Relaxed structures: ZrSSe on HfNI

In the stack, the two sheets are strained by up to about 3% to share a cell.

The stack (Hf14I14N14S7Se7Zr7), relaxed in r2SCAN+rVV10:
63
Lattice="9.8193 0 0 4.9097 8.5038 0 0 0 27.5312" pbc="T T F"
I 2.104 0.405 7.011
I 8.416 1.62 7.011
I 4.91 2.835 7.01
I 11.222 4.049 7.011
I 7.715 5.264 7.011
I 4.208 6.479 7.011
I 10.521 7.694 7.011
Hf 0 0 9.201
Hf 6.313 1.215 9.2
Hf 2.805 2.43 9.2
Hf 9.118 3.645 9.2
Hf 5.611 4.86 9.201
Hf 11.924 6.074 9.2
Hf 8.417 7.289 9.201
N 4.208 0.81 9.595
N 10.52 2.025 9.595
N 7.014 3.24 9.595
N 3.507 4.454 9.595
N 9.819 5.669 9.595
N 6.313 6.884 9.595
N 12.625 8.099 9.595
N 0 0 11.326
N 6.313 1.215 11.324
N 2.804 2.429 11.325
N 9.118 3.646 11.325
N 5.611 4.86 11.325
N 11.924 6.073 11.325
N 8.417 7.288 11.325
Hf 4.208 0.81 11.717
Hf 10.521 2.025 11.719
Hf 7.014 3.24 11.717
Hf 3.506 4.454 11.718
Hf 9.82 5.669 11.718
Hf 6.312 6.884 11.72
Hf 12.625 8.099 11.718
I 2.106 0.399 13.913
I 8.419 1.626 13.907
I 4.906 2.832 13.894
I 11.22 4.047 13.914
I 7.712 5.268 13.912
I 4.206 6.48 13.915
I 10.528 7.693 13.906
Se 8.023 0.569 17.515
Se 1.711 1.794 17.51
Se 5.224 3.007 17.527
Se 8.73 4.216 17.511
Se 12.235 5.436 17.508
Se 5.923 6.65 17.507
Se 9.42 7.865 17.515
Zr 0.311 0.17 19.141
Zr 3.815 1.384 19.145
Zr 7.324 2.6 19.145
Zr 10.833 3.814 19.146
Zr 4.518 5.032 19.143
Zr 8.025 6.243 19.143
Zr 11.532 7.459 19.144
S 5.92 0.98 20.545
S 9.428 2.193 20.543
S 3.116 3.409 20.544
S 6.622 4.627 20.544
S 10.13 5.839 20.542
S 13.637 7.053 20.545
S 7.322 8.268 20.544
